Relaxed surfaces of LuN2Zr (P4/nmm)

Miller indices refer to the conventional cell with roughly a = 3.3 Å, c = 9.3 Å. A slab's termination, or an adsorbate's site, needn't be the most stable one. Unless it was free, the lattice is the bulk crystal's, which may come from another functional.

A (001) slab (2 Lu, 4 N and 2 Zr atoms), relaxed in r2SCAN:
8
Lattice="3.2879 0 0 0 3.2879 0 0 0 22.1814" pbc="T T F"
N 0.822 0.822 7.685
Lu 2.466 2.466 7.665
N 2.466 2.466 9.886
Zr 0.822 0.822 9.965
Zr 2.466 2.466 12.217
N 0.822 0.822 12.296
Lu 0.822 0.822 14.516
N 2.466 2.466 14.496

A (001) slab with H added as an adsorbate (1 H, 8 Lu, 16 N and 8 Zr atoms), relaxed in r2SCAN with the first 16 atoms held:
33
Lattice="6.5759 0 0 0 6.5759 0 0 0 22.1814" pbc="T T F"
N 0.822 0.822 6.435
N 4.11 0.822 6.435
Lu 2.466 2.466 6.415
Lu 5.754 2.466 6.415
N 0.822 4.11 6.435
N 4.11 4.11 6.435
Lu 2.466 5.754 6.415
Lu 5.754 5.754 6.415
N 2.466 2.466 8.636
N 5.754 2.466 8.636
N 2.466 5.754 8.636
N 5.754 5.754 8.636
Zr 0.822 0.822 8.715
Zr 4.11 0.822 8.715
Zr 0.822 4.11 8.715
Zr 4.11 4.11 8.715
N 4.11 0.831 11.015
Zr 2.415 2.466 11.001
Zr 5.805 2.466 11.001
N 4.11 4.101 11.015
Zr 2.433 5.754 11.006
Zr 5.787 5.754 11.006
N 0.822 0.815 11.074
N 0.822 4.117 11.074
N 2.538 5.754 13.119
N 5.682 5.754 13.119
Lu 4.11 0.829 13.25
Lu 4.11 4.103 13.25
N 2.45 2.466 13.257
N 5.77 2.466 13.257
Lu 0.822 0.758 13.464
Lu 0.822 4.174 13.464
H 0.822 5.754 15.073

A (001) slab with H added as an adsorbate (1 H, 8 Lu, 16 N and 8 Zr atoms), relaxed in r2SCAN with the first 16 atoms held:
33
Lattice="6.5759 0 0 0 6.5759 0 0 0 22.1814" pbc="T T F"
N 0.822 0.822 6.435
N 4.11 0.822 6.435
Lu 2.466 2.466 6.415
Lu 5.754 2.466 6.415
N 0.822 4.11 6.435
N 4.11 4.11 6.435
Lu 2.466 5.754 6.415
Lu 5.754 5.754 6.415
N 2.466 2.466 8.636
N 5.754 2.466 8.636
N 2.466 5.754 8.636
N 5.754 5.754 8.636
Zr 0.822 0.822 8.715
Zr 4.11 0.822 8.715
Zr 0.822 4.11 8.715
Zr 4.11 4.11 8.715
N 0.822 0.822 11.022
Zr 2.442 2.442 11.006
Zr 5.778 2.442 11.006
N 4.11 4.11 11.019
Zr 2.442 5.778 11.006
Zr 5.778 5.778 11.006
N 4.11 0.822 11.054
N 0.822 4.11 11.054
N 2.477 2.477 13.196
N 5.743 2.477 13.196
N 2.477 5.743 13.196
N 5.743 5.743 13.196
Lu 4.11 0.822 13.314
Lu 0.822 4.11 13.314
Lu 4.11 4.11 13.267
Lu 0.822 0.822 13.542
H 0.822 0.822 15.543
